Relaxed structures from a DFT study of the I2 stacking fault on (0001) in a random wurtzite Al0.917Y0.083N alloy

They can include metastable forms and reference structures, such as a clean host or a free molecule. Learned potentials proposed many of the starting structures, and made any amorphous part.

The alloy (Al66N72Y6), relaxed in r2SCAN:
144
Lattice="9.5064 -5.4885 0 0 10.977 0 1.5844 -0.9148 15.161" pbc="T T T"
Al 6.287 -1.92 0.224
Al 3.247 3.608 0.222
Al 9.452 -1.949 0.255
Al 3.174 -1.807 0.278
Al 1.582 0.926 0.285
Al 4.684 0.935 0.279
Y 7.886 0.919 0.256
Al 6.299 3.699 0.256
Al 4.749 6.39 0.292
Al 7.913 6.375 0.288
Al 1.667 6.516 0.28
Al 0.047 9.244 0.279
N 9.263 -1.977 2.135
N 6.254 -1.881 2.14
N 3.44 3.487 2.076
N 3.182 -1.787 2.183
N 4.819 0.876 2.198
N 1.593 0.954 2.202
N 6.409 3.635 2.184
N 9.511 3.784 2.178
N 4.729 6.373 2.205
N 7.883 6.374 2.198
N 1.601 6.678 2.161
N 7.974 0.902 2.454
Y 1.624 4.542 2.651
Al 9.448 -3.715 2.807
Al 7.794 -0.994 2.791
Al 1.617 -0.88 2.775
Al 4.753 -0.929 2.782
Al 3.242 1.769 2.792
Al 9.528 1.997 2.809
Al 4.825 4.529 2.767
Al 7.926 4.594 2.803
Al 6.314 7.295 2.783
Al 3.198 7.387 2.812
Al 6.355 1.835 2.87
N 7.668 -1.035 4.651
N 1.66 -0.89 4.673
N 4.722 -0.934 4.712
N 3.193 1.789 4.714
N 9.526 2.15 4.7
N 4.736 4.537 4.673
N 7.904 4.643 4.744
N 3.178 7.305 4.739
N 6.311 7.275 4.731
N 9.49 -3.672 4.754
N 6.332 1.86 4.769
N 1.741 4.457 4.86
Al 9.589 -5.535 5.277
Al 7.866 -2.741 5.315
Al 3.194 -0.008 5.331
Al 6.253 0.009 5.323
Al 4.73 2.741 5.34
Al 6.257 5.451 5.282
Al 4.754 8.223 5.329
Al 1.642 8.303 5.349
Y 9.434 0.063 5.369
Al 1.621 2.671 5.376
Al 7.899 2.846 5.358
Al 3.213 5.471 5.387
N 6.327 0.087 7.237
N 4.7 2.717 7.25
N 6.083 5.338 7.161
N 9.781 5.315 7.153
N 4.768 8.222 7.237
N 7.944 -2.47 7.259
N 3.232 -0.019 7.254
N 1.592 2.695 7.289
N 7.91 2.775 7.286
N 3.13 5.484 7.332
N 1.651 8.187 7.287
N 9.524 0.102 7.577
Y 7.941 6.328 7.705
Al 6.279 -1.716 7.824
Al 3.204 -1.827 7.864
Al 9.594 -1.759 7.912
Al 1.664 0.863 7.879
Al 4.741 0.933 7.876
Al 3.162 3.64 7.886
Al 6.254 3.608 7.874
Al 9.574 3.592 7.858
Al 4.709 6.393 7.87
Al 7.88 0.964 7.955
Al 1.63 6.431 8.013
N 6.087 -1.677 9.687
N 3.147 -1.793 9.759
N 9.743 -1.744 9.767
N 1.577 0.904 9.8
N 7.859 0.923 9.844
N 4.701 0.963 9.781
N 3.225 3.641 9.785
N 6.307 3.613 9.791
N 9.506 3.622 9.758
N 4.803 6.423 9.78
N 7.93 6.147 9.857
N 1.651 6.448 9.987
Y 7.882 -2.717 10.374
Al 3.165 0.015 10.389
Al 6.233 0.049 10.389
Al 9.482 0.013 10.351
Al 1.671 2.744 10.407
Al 4.755 2.733 10.424
Al 7.915 2.758 10.385
Al 3.285 5.434 10.383
Al 6.328 5.407 10.424
Al 9.536 5.419 10.428
Al 1.595 8.342 10.375
Al 4.681 8.261 10.375
N 1.587 8.558 12.231
N 9.501 -5.444 12.332
N 9.252 -0.157 12.283
N 6.248 -0.037 12.284
N 3.179 0.052 12.292
N 1.616 2.744 12.333
N 4.793 2.699 12.347
N 7.939 2.759 12.287
N 3.452 5.319 12.254
N 6.382 5.454 12.321
N 4.721 8.222 12.303
N 7.838 -2.809 12.543
Y 1.628 6.433 12.703
Al 9.461 -1.936 12.929
Al 3.187 -1.737 12.915
Al 1.59 0.903 12.914
Al 4.735 0.899 12.917
Al 7.785 0.917 12.85
Al 6.355 3.651 12.914
Al 9.488 3.73 12.918
Al 4.849 6.384 12.911
Al 6.284 -1.826 12.971
Al 3.235 3.603 12.968
Al 7.915 6.35 12.971
N 7.667 1.05 14.728
N 9.491 -2.08 14.779
N 3.209 -1.777 14.828
N 1.586 0.839 14.82
N 4.703 0.896 14.812
N 9.499 3.647 14.824
N 6.331 3.697 14.811
N 4.828 6.44 14.819
N 6.319 -1.803 14.859
N 7.909 6.317 14.87
N 1.778 6.562 14.881
N 3.169 3.66 14.952

The alloy (Al66N72Y6), relaxed in r2SCAN:
144
Lattice="9.5064 -5.4885 0 0 10.977 0 -1.5844 -0.9148 15.172" pbc="T T T"
Al 9.465 -1.961 0.218
Al 6.304 -1.914 0.245
Al 3.239 3.62 0.233
Al 6.292 3.714 0.234
Al 7.917 -4.605 0.283
Al 3.157 -1.817 0.26
Al 1.582 0.912 0.278
Al 4.679 0.944 0.274
Y 7.875 0.912 0.264
Al 4.747 6.396 0.288
Al 1.663 6.501 0.268
Al 0.047 9.214 0.284
N 9.28 -2.018 2.073
N 3.426 3.522 2.103
N 6.388 3.684 2.144
N 1.594 6.658 2.148
N 7.888 -4.613 2.193
N 6.288 -1.852 2.187
N 3.149 -1.804 2.152
N 1.6 0.92 2.196
N 4.804 0.898 2.193
N 4.731 6.402 2.203
N 0 9.193 2.194
N 7.906 0.889 2.467
Al 4.713 -0.928 2.721
Y 1.573 4.541 2.671
Al 6.324 -3.671 2.789
Al 7.891 -1.012 2.816
Al 1.588 -0.913 2.792
Al -0.041 1.748 2.788
Al 3.229 1.786 2.79
Al 6.324 1.913 2.831
Al 4.822 4.574 2.785
Al 7.941 4.571 2.772
Al 3.186 7.386 2.803
Al 0 7.388 2.853
N 4.553 -0.981 4.601
N 6.332 -3.659 4.739
N 8.126 -1.077 4.695
N 1.569 -0.939 4.714
N 0.032 1.767 4.713
N 3.175 1.848 4.715
N 6.315 2.134 4.704
N 4.74 4.646 4.731
N 7.986 4.584 4.675
N 3.161 7.299 4.748
N 0.01 7.308 4.775
N 1.578 4.531 4.872
Al 7.977 -2.825 5.341
Al 4.718 -2.703 5.297
Al 0.028 -0.025 5.33
Al 3.111 0.013 5.303
Y 6.348 0.042 5.335
Al 3.113 5.469 5.333
Al 6.417 5.455 5.273
Al 1.587 8.224 5.345
Al 1.575 2.711 5.369
Al 4.712 2.844 5.354
Al 7.958 2.808 5.354
Al 0.035 5.458 5.398
N 6.61 5.327 7.149
N 4.779 -2.439 7.233
N 3.16 0.088 7.223
N 2.947 5.363 7.218
N 1.597 8.224 7.249
N 7.934 -2.774 7.26
N 0.063 -0.021 7.253
N 1.545 2.701 7.274
N 7.976 2.704 7.29
N 4.733 2.782 7.283
N -0.06 5.483 7.336
N 6.361 0.108 7.551
Y 4.792 6.368 7.725
Al 3.111 -1.71 7.821
Al 8.005 -4.616 7.868
Al 6.426 -1.746 7.903
Al 1.579 0.922 7.883
Al 4.715 0.964 7.935
Al 0.001 3.638 7.886
Al 3.093 3.616 7.89
Al 6.394 3.603 7.856
Al 1.537 6.395 7.878
Al 0.029 9.15 7.867
Al 7.959 0.95 8.021
N 2.919 -1.676 9.685
N 7.914 -4.579 9.793
N 6.576 -1.74 9.756
N 4.69 0.923 9.833
N 1.534 0.957 9.787
N 0.056 3.64 9.785
N 3.139 3.616 9.804
N 6.331 3.629 9.759
N 1.624 6.425 9.787
N -0.026 9.185 9.761
N 4.761 6.167 9.874
N 7.98 0.963 9.989
Al 6.31 0.015 10.35
Y 4.715 -2.699 10.395
Al 8.007 -2.742 10.406
Al -0.005 0.016 10.39
Al 3.066 0.048 10.394
Al 1.586 2.731 10.424
Al 4.745 2.757 10.389
Al 7.926 2.856 10.376
Al 0.11 5.435 10.384
Al 3.159 5.415 10.426
Al 6.364 5.426 10.432
Al 1.511 8.263 10.378
N 7.922 3.066 12.23
N 7.95 -2.746 12.332
N 6.075 -0.162 12.276
N 0.01 0.05 12.292
N 3.078 -0.039 12.293
N 1.622 2.697 12.345
N 4.769 2.758 12.293
N 0.277 5.32 12.253
N 3.212 5.457 12.326
N 6.329 5.532 12.337
N 1.553 8.225 12.31
N 4.667 -2.807 12.558
Y 7.958 0.94 12.705
Al 7.927 -4.592 12.912
Al 6.29 -1.936 12.935
Al 1.564 0.901 12.924
Al 4.615 0.916 12.856
Al 3.18 3.653 12.914
Al 6.322 3.729 12.923
Al 1.676 6.382 12.911
Al 0.012 9.238 12.915
Al 3.115 -1.827 12.989
Al 0.066 3.602 12.965
Al 4.744 6.353 12.982
N 4.498 1.053 14.733
N 7.928 -4.664 14.811
N 6.326 -2.079 14.78
N 0.028 -1.789 14.827
N 1.53 0.903 14.825
N 6.338 3.642 14.831
N 3.152 3.704 14.811
N 1.653 6.433 14.817
N 3.152 -1.806 14.886
N 0.002 3.656 14.94
N 4.743 6.324 14.888
N -1.399 6.54 14.88

The alloy (Al66N72Y6), relaxed in r2SCAN:
144
Lattice="9.5064 -5.4885 0 0 10.977 0 0 1.8295 15.1706" pbc="T T T"
Al 6.303 -1.905 0.242
Al 9.462 -1.937 0.247
Al 3.234 3.619 0.237
Al 1.677 6.493 0.233
Al 1.581 0.916 0.272
Al 4.664 0.929 0.254
Y 7.88 0.912 0.252
Al 6.294 3.705 0.255
Al 4.758 6.396 0.283
Al 7.917 6.388 0.264
Al 0.047 9.22 0.297
Al 3.171 9.167 0.279
N 9.271 -1.951 2.127
N 3.42 3.515 2.109
N 1.634 6.652 2.083
N 6.292 -1.832 2.181
N 1.588 0.922 2.183
N 4.758 0.866 2.152
N 6.396 3.651 2.185
N 9.501 3.72 2.224
N 4.757 6.396 2.196
N 7.895 6.405 2.158
N 3.177 9.19 2.194
N 7.926 0.93 2.455
Y 1.6 4.571 2.72
Al 9.473 -3.71 2.765
Al 4.749 -0.919 2.782
Al 3.21 1.771 2.784
Al 6.267 1.826 2.801
Al 4.831 4.562 2.787
Al 7.926 4.633 2.766
Al 6.336 7.327 2.777
Al 0.063 7.373 2.799
Al 3.201 7.377 2.771
Al 1.593 10.075 2.805
Al 7.844 -0.947 2.865
N 4.736 -0.947 4.735
N 0.062 1.828 4.671
N 3.129 1.804 4.712
N 6.078 1.765 4.654
N 4.76 4.598 4.715
N 7.923 4.82 4.665
N 0.229 7.178 4.686
N 3.18 7.281 4.677
N 6.338 7.374 4.723
N 1.589 10.034 4.73
N 7.899 -0.93 4.801
N 1.615 4.516 4.934
Al 8.005 -2.795 5.286
Al 3.161 -0.018 5.328
Al 6.271 0.036 5.319
Y 7.918 2.742 5.339
Al 4.659 2.772 5.322
Al 6.322 5.567 5.335
Al 4.699 8.195 5.278
Al 0.04 11.014 5.334
Al 1.599 2.704 5.385
Al 0.042 5.431 5.397
Al 3.178 5.485 5.379
Al 1.65 8.199 5.351
N 8.199 -2.916 7.16
N 3.174 -0.016 7.236
N 4.728 2.841 7.235
N 4.515 8.087 7.16
N 9.497 -0.014 7.303
N 6.346 0.298 7.258
N 1.642 2.704 7.298
N 3.142 5.471 7.283
N 6.331 5.519 7.27
N 1.538 8.219 7.301
N 0.057 10.923 7.276
N 7.942 2.845 7.552
Y 6.365 -1.884 7.7
Al 4.678 1.039 7.824
Al 1.609 0.902 7.878
Al 7.993 0.999 7.928
Al 0.078 3.616 7.884
Al 3.152 3.68 7.89
Al 6.298 3.707 7.936
Al 7.988 6.336 7.858
Al 1.585 6.387 7.89
Al 4.692 6.36 7.884
Al 3.124 9.13 7.858
Al 0.043 9.17 8.005
N 4.49 1.073 9.686
N 9.496 -1.834 9.803
N 1.554 0.943 9.768
N 8.147 1.007 9.778
N 3.114 3.709 9.793
N 6.274 3.668 9.834
N 1.639 6.39 9.787
N 4.731 6.36 9.798
N 7.919 6.366 9.76
N 3.215 9.165 9.772
N 6.346 -2.081 9.853
N 0.063 9.189 9.981
Al 7.949 -2.812 10.431
Al 3.091 0.026 10.376
Y 6.286 0.031 10.374
Al 1.577 2.757 10.391
Al 4.647 2.796 10.393
Al 7.891 2.761 10.361
Al 0.082 5.494 10.407
Al 3.173 5.481 10.422
Al 6.332 5.5 10.392
Al 1.699 8.181 10.385
Al 4.747 8.153 10.423
Al 0.003 11.081 10.381
N 9.505 5.81 12.235
N 7.916 -2.7 12.34
N 3.136 -0.01 12.304
N 7.664 2.592 12.289
N 4.663 2.708 12.292
N 1.592 2.792 12.295
N 3.211 5.445 12.341
N 0.031 5.491 12.328
N 6.355 5.503 12.296
N 1.869 8.066 12.255
N 4.801 8.2 12.322
N 6.254 -0.061 12.538
Y 0.043 9.175 12.707
Al 7.876 0.809 12.926
Al 1.599 1.003 12.919
Al 3.146 3.649 12.918
Al 0.007 3.651 12.914
Al 6.199 3.663 12.861
Al 4.767 6.397 12.919
Al 7.905 6.472 12.929
Al 3.269 9.132 12.91
Al 6.33 -1.874 12.975
Al 4.7 0.914 12.976
Al 1.652 6.344 12.96
N 6.078 3.795 14.741
N 7.911 0.664 14.773
N 1.616 0.954 14.837
N 0.008 3.591 14.82
N 3.109 3.651 14.815
N 4.741 6.444 14.82
N 7.92 6.389 14.842
N 3.252 9.187 14.812
N 4.737 0.933 14.866
N 1.587 6.398 14.928
N 6.327 9.078 14.875
N 0.19 9.293 14.881

The alloy (Al66N72Y6), relaxed in r2SCAN:
144
Lattice="9.5064 -5.4885 0 0 10.977 0 -1.5844 0.9148 15.1782" pbc="T T T"
Al 6.294 -1.916 0.229
Al 9.475 -1.947 0.214
Al 3.228 3.618 0.222
Al 6.297 3.701 0.237
Al 3.168 -1.808 0.286
Al 1.579 0.924 0.265
Al 4.671 0.932 0.263
Y 7.878 0.918 0.35
Al 4.751 6.389 0.286
Al 7.916 6.371 0.282
Al 1.679 6.494 0.257
Al 0.042 9.232 0.284
N -0.204 3.49 2.068
N 3.404 3.509 2.086
N 1.65 6.661 2.122
N 6.277 -1.871 2.161
N 3.179 -1.775 2.206
N 1.588 0.948 2.175
N 4.784 0.877 2.172
N 6.395 3.64 2.152
N 4.74 6.375 2.201
N 7.886 6.354 2.197
N 0.002 9.243 2.186
N 7.958 0.911 2.592
Y 1.588 4.563 2.715
Al 7.87 -1.066 2.797
Al 1.589 -0.862 2.78
Al 4.764 -0.915 2.787
Al -0.054 1.764 2.783
Al 3.215 1.782 2.787
Al 4.819 4.526 2.762
Al 7.919 4.565 2.808
Al 6.322 7.284 2.783
Al 3.221 7.395 2.811
Al 0.118 7.466 2.825
Al 6.261 1.871 2.852
N 7.971 -1.226 4.627
N 4.774 -0.914 4.718
N 1.582 -0.833 4.668
N -0.012 1.788 4.695
N 3.123 1.83 4.704
N 6.092 1.948 4.698
N 4.723 4.534 4.659
N 7.903 4.551 4.734
N 6.31 7.263 4.71
N 3.254 7.352 4.737
N 0.309 7.503 4.69
N 1.592 4.593 4.93
Y 7.977 0.905 5.172
Al 4.758 6.307 5.246
Al 6.372 -1.882 5.266
Al 3.117 -1.767 5.253
Al 1.557 0.943 5.289
Al 4.682 0.916 5.341
Al 7.904 6.396 5.315
Al 0.049 9.234 5.343
Al 0.027 3.574 5.38
Al 3.179 3.631 5.37
Al 6.288 3.68 5.351
Al 1.698 6.456 5.396
N 2.929 -1.669 7.142
N 4.75 6.08 7.128
N 7.879 -4.544 7.243
N 6.549 -1.681 7.158
N 1.5 0.99 7.192
N 4.749 0.882 7.275
N 3.176 3.576 7.281
N 6.361 3.59 7.285
N 0.027 3.68 7.286
N 1.645 6.442 7.309
N -0.046 9.205 7.279
N 8.032 0.992 7.419
Y 4.729 8.177 7.696
Al -0.033 0.056 7.847
Al 3.042 0.086 7.802
Al 6.345 5.408 7.845
Al 7.965 -2.705 7.869
Al 6.45 0.071 7.854
Al 4.759 2.705 7.885
Al 1.569 2.754 7.875
Al 3.168 5.386 7.873
Al 0.061 5.504 7.913
Al 1.526 8.29 7.863
Al 7.95 2.772 7.954
N 2.911 0.138 9.683
N 6.55 0.104 9.738
N 7.9 -2.728 9.802
N -0.043 0.056 9.754
N 4.734 2.722 9.803
N 1.539 2.784 9.789
N 3.162 5.428 9.8
N 0.074 5.473 9.816
N 6.328 5.463 9.756
N 1.613 8.258 9.784
N 4.743 7.994 9.864
N 7.96 2.794 9.967
Y 4.709 -0.879 10.4
Al 7.997 -0.888 10.41
Al 6.321 1.833 10.404
Al -0.017 1.861 10.398
Al 3.078 1.869 10.383
Al 1.6 4.557 10.437
Al 4.76 4.561 10.393
Al 7.919 4.684 10.383
Al 3.151 7.233 10.43
Al 0.098 7.276 10.398
Al 6.351 7.261 10.429
Al 1.494 10.101 10.382
N 7.923 4.895 12.241
N 6.324 -3.616 12.336
N 7.94 -0.905 12.338
N 6.083 1.668 12.301
N 3.086 1.792 12.289
N 0.005 1.885 12.299
N 4.773 4.573 12.3
N 0.267 7.166 12.269
N 3.208 7.282 12.332
N 1.548 10.06 12.312
N 1.626 4.53 12.353
N 4.669 -0.976 12.568
Y 7.952 2.777 12.748
Al 7.92 -2.754 12.909
Al 0.014 0.095 12.923
Al 1.566 2.732 12.918
Al 4.621 2.736 12.877
Al 3.185 5.478 12.921
Al 6.319 5.559 12.924
Al 1.677 8.221 12.917
Al 6.288 -0.098 12.959
Al 3.11 0.003 12.987
Al 0.066 5.437 12.959
Al 4.742 8.18 12.983
N 7.92 -2.825 14.811
N 6.324 -0.227 14.806
N 0.033 0.042 14.841
N 1.532 2.731 14.815
N 4.512 2.864 14.753
N 3.158 5.524 14.821
N 6.333 5.473 14.833
N 1.662 8.274 14.826
N 3.147 0.021 14.879
N 0.004 5.491 14.925
N 4.744 8.15 14.888
N -1.409 8.369 14.925

The alloy (Al66N72Y6), relaxed in r2SCAN:
144
Lattice="9.5064 -5.4885 0 0 10.977 0 0 -1.8295 15.1792" pbc="T T T"
Al 6.295 -1.919 0.234
Al 9.472 -1.946 0.225
Al 3.234 3.619 0.232
Al 6.298 3.701 0.239
Al 1.672 6.495 0.247
Al 7.918 -4.604 0.283
Al 3.168 -1.806 0.277
Al 1.586 0.921 0.264
Al 4.67 0.926 0.253
Al 4.751 6.388 0.283
Al 0.044 9.229 0.284
Y 7.886 0.899 0.35
N 9.293 -1.984 2.084
N 3.417 3.521 2.102
N 1.625 6.664 2.106
N 7.896 -4.614 2.201
N 6.278 -1.874 2.165
N 3.176 -1.768 2.188
N 1.602 0.945 2.172
N 4.773 0.868 2.153
N 6.392 3.649 2.161
N 4.734 6.384 2.198
N 0.007 9.241 2.194
N 7.952 0.889 2.594
Y 1.591 4.573 2.708
Al 6.321 -3.693 2.785
Al 9.48 -3.716 2.766
Al 7.854 -1.075 2.845
Al 1.6 -0.864 2.793
Al 4.761 -0.921 2.783
Al 3.223 1.788 2.789
Al 6.258 1.852 2.81
Al 4.821 4.553 2.786
Al 7.925 4.571 2.801
Al 3.195 7.405 2.778
Al 0.096 7.457 2.832
N 6.067 1.918 4.626
N 6.32 -3.727 4.711
N 7.927 -1.246 4.705
N 4.77 -0.922 4.709
N 1.605 -0.839 4.697
N 0.06 1.816 4.663
N 3.139 1.856 4.71
N 4.737 4.61 4.716
N 7.907 4.569 4.729
N 3.183 7.372 4.672
N 0.254 7.495 4.698
N 1.602 4.614 4.917
Y 7.928 0.898 5.215
Al 7.983 -4.537 5.25
Al 6.306 -1.931 5.341
Al 3.148 -1.793 5.281
Al 1.6 0.943 5.312
Al 4.675 0.903 5.324
Al 6.284 3.63 5.259
Al 4.692 6.439 5.256
Al 0.047 9.236 5.335
Al 0.053 3.594 5.377
Al 3.194 3.669 5.374
Al 1.658 6.467 5.394
N 8.152 -4.418 7.143
N 6.355 3.341 7.133
N 3.079 -1.765 7.184
N 4.74 0.838 7.249
N 1.626 0.954 7.238
N 4.522 6.541 7.151
N 6.32 -1.873 7.276
N 0.091 3.711 7.277
N 3.235 3.664 7.288
N 9.472 3.7 7.261
N 1.545 6.448 7.319
N 7.949 0.821 7.49
Y 6.345 5.442 7.702
Al 4.616 -2.672 7.8
Al 8.029 -2.669 7.818
Al 3.143 0.008 7.855
Al 6.319 -0.049 7.918
Al 0.06 0.055 7.857
Al 4.762 2.64 7.864
Al 7.938 2.665 7.895
Al 1.64 2.758 7.873
Al 3.123 5.52 7.868
Al 1.551 8.282 7.859
Al 0.04 5.483 7.982
N 4.487 -2.61 9.682
N 8.15 -2.621 9.699
N 9.489 -5.459 9.794
N 3.112 0.041 9.774
N 6.286 -0.031 9.831
N 1.653 2.739 9.782
N 4.752 2.686 9.793
N 7.912 2.735 9.797
N 3.208 5.501 9.787
N 1.54 8.287 9.765
N 6.338 5.268 9.872
N 0.06 5.516 9.989
Y 6.305 -3.601 10.39
Al 1.562 -0.882 10.398
Al 4.642 -0.88 10.392
Al 7.9 -0.906 10.396
Al 3.182 1.817 10.418
Al 6.342 1.815 10.406
Al 0.077 1.867 10.395
Al 9.504 1.932 10.391
Al 1.698 4.525 10.409
Al 4.749 4.492 10.431
Al 7.942 4.53 10.443
Al 3.078 7.347 10.383
N 0 7.628 12.248
N 7.662 -1.084 12.293
N 4.662 -0.957 12.296
N 1.587 -0.861 12.3
N 0.019 1.842 12.327
N 3.208 1.783 12.339
N 6.356 1.825 12.31
N 1.861 4.411 12.276
N 4.798 4.534 12.333
N 7.914 4.619 12.348
N 3.132 7.308 12.312
N 6.254 -3.722 12.556
Y 0.03 5.508 12.739
Al 0 -0.006 12.915
Al 3.147 -0.012 12.919
Al 6.204 -0.014 12.878
Al 4.767 2.73 12.921
Al 7.905 2.812 12.928
Al 3.266 5.471 12.919
Al 1.597 8.322 12.921
Al 7.871 -2.847 12.955
Al 4.695 -2.749 12.983
Al 1.652 2.686 12.962
Al 6.329 5.436 12.983
N 7.909 -2.983 14.798
N 1.617 -2.702 14.837
N 0.003 -0.077 14.82
N 3.118 -0.008 14.815
N 6.105 0.114 14.76
N 7.919 2.73 14.84
N 4.741 2.777 14.82
N 3.245 5.527 14.826
N 4.735 -2.73 14.872
N 1.589 2.741 14.931
N 6.329 5.405 14.889
N 0.169 5.625 14.915

The alloy (Al66N72Y6), relaxed in r2SCAN:
144
Lattice="9.5064 -5.4885 0 0 10.977 0 1.5844 0.9148 15.1652" pbc="T T T"
Al 9.463 -1.953 0.236
Al 6.294 -1.917 0.241
Al 3.242 3.619 0.233
Al 6.295 3.7 0.239
Al 1.579 0.918 0.278
Al 4.671 0.933 0.258
Al 4.753 6.391 0.286
Al 7.916 6.369 0.29
Al 1.68 6.503 0.261
Al 0.049 9.229 0.292
Al 3.166 9.169 0.281
Y 7.873 0.905 0.369
N 9.282 -2.001 2.105
N 3.428 3.522 2.099
N 1.654 6.675 2.121
N 6.272 -1.868 2.177
N 1.588 0.941 2.192
N 4.775 0.888 2.162
N 6.389 3.643 2.151
N 9.528 3.745 2.192
N 7.891 6.345 2.21
N 4.746 6.385 2.198
N 3.174 9.205 2.19
N 7.949 0.894 2.618
Y 1.597 4.574 2.663
Al 9.457 -3.732 2.801
Al 4.744 -0.902 2.765
Al 3.208 1.796 2.785
Al 6.252 1.874 2.848
Al 9.622 1.965 2.832
Al 7.93 4.537 2.783
Al 4.828 4.556 2.793
Al 6.326 7.283 2.79
Al 3.229 7.406 2.809
Al 1.605 10.104 2.813
Al 7.851 -1.075 2.856
N 9.501 -3.708 4.725
N 7.92 -1.242 4.723
N 4.724 -0.868 4.669
N 3.093 1.875 4.695
N 6.07 1.964 4.684
N 9.805 1.982 4.689
N 7.928 4.475 4.682
N 4.744 4.614 4.715
N 6.341 7.266 4.713
N 3.268 7.374 4.722
N 1.615 10.122 4.729
N 1.622 4.63 4.858
Y 7.944 0.912 5.196
Al 7.917 6.291 5.245
Al 6.232 -1.872 5.269
Al 9.593 -1.877 5.329
Al 1.572 0.936 5.33
Al 4.639 0.955 5.303
Al 6.288 3.688 5.339
Al 9.578 3.701 5.348
Al 4.778 6.409 5.329
Al 3.17 9.186 5.328
Al 3.189 3.681 5.355
Al 1.721 6.472 5.364
N 7.913 6.087 7.124
N 6.075 -1.687 7.152
N 9.731 -1.704 7.216
N 4.657 0.971 7.202
N 1.546 0.94 7.255
N 6.33 3.587 7.259
N 9.522 3.592 7.286
N 3.223 3.679 7.265
N 4.792 6.414 7.258
N 1.69 6.478 7.271
N 3.11 9.183 7.264
N 7.927 0.853 7.477
Y 7.895 -2.794 7.691
Al 6.195 0.068 7.841
Al 9.506 5.413 7.846
Al 3.128 0.033 7.851
Al 9.648 0.063 7.868
Al 4.74 2.745 7.868
Al 7.916 2.712 7.919
Al 1.653 2.775 7.88
Al 6.327 5.394 7.859
Al 3.22 5.495 7.871
Al 1.602 8.249 7.924
Al 4.678 8.264 7.852
N 6.054 0.129 9.718
N 9.783 0.122 9.741
N 3.12 0.043 9.755
N 7.895 2.742 9.829
N 1.581 2.758 9.809
N 4.709 2.783 9.783
N 6.328 5.44 9.787
N 3.243 5.478 9.779
N 9.49 5.47 9.755
N 4.774 8.245 9.773
N 7.916 -2.964 9.865
N 1.624 8.277 9.936
Al 9.524 -3.707 10.426
Al 4.652 -0.893 10.39
Y 7.905 -0.846 10.358
Al 3.159 1.849 10.399
Al 9.496 1.842 10.398
Al 6.241 1.868 10.392
Al 1.683 4.596 10.415
Al 4.768 4.562 10.419
Al 7.923 4.576 10.399
Al 6.323 7.245 10.422
Al 3.263 7.27 10.388
Al 1.573 10.167 10.373
N 1.58 10.375 12.232
N 9.497 -3.616 12.334
N 4.71 -0.927 12.314
N 9.254 1.67 12.293
N 6.253 1.795 12.294
N 3.177 1.879 12.299
N 4.792 4.531 12.341
N 1.612 4.58 12.342
N 7.939 4.581 12.302
N 3.432 7.159 12.261
N 6.376 7.285 12.323
N 7.843 -0.972 12.532
Y 1.614 8.262 12.75
Al 9.459 -0.099 12.947
Al 3.179 0.089 12.916
Al 1.586 2.732 12.91
Al 4.733 2.733 12.915
Al 7.793 2.738 12.869
Al 6.351 5.482 12.911
Al 9.488 5.56 12.921
Al 4.844 8.215 12.909
Al 7.913 -2.79 12.965
Al 6.282 -0.003 12.969
Al 3.235 5.434 12.964
N 7.688 2.862 14.746
N 9.491 -0.233 14.796
N 3.2 0.041 14.829
N 1.583 2.663 14.816
N 4.698 2.735 14.813
N 6.327 5.526 14.807
N 9.505 5.472 14.832
N 4.831 8.271 14.813
N 6.32 0.018 14.865
N 3.172 5.487 14.94
N 7.916 8.154 14.876
N 1.751 8.363 14.923
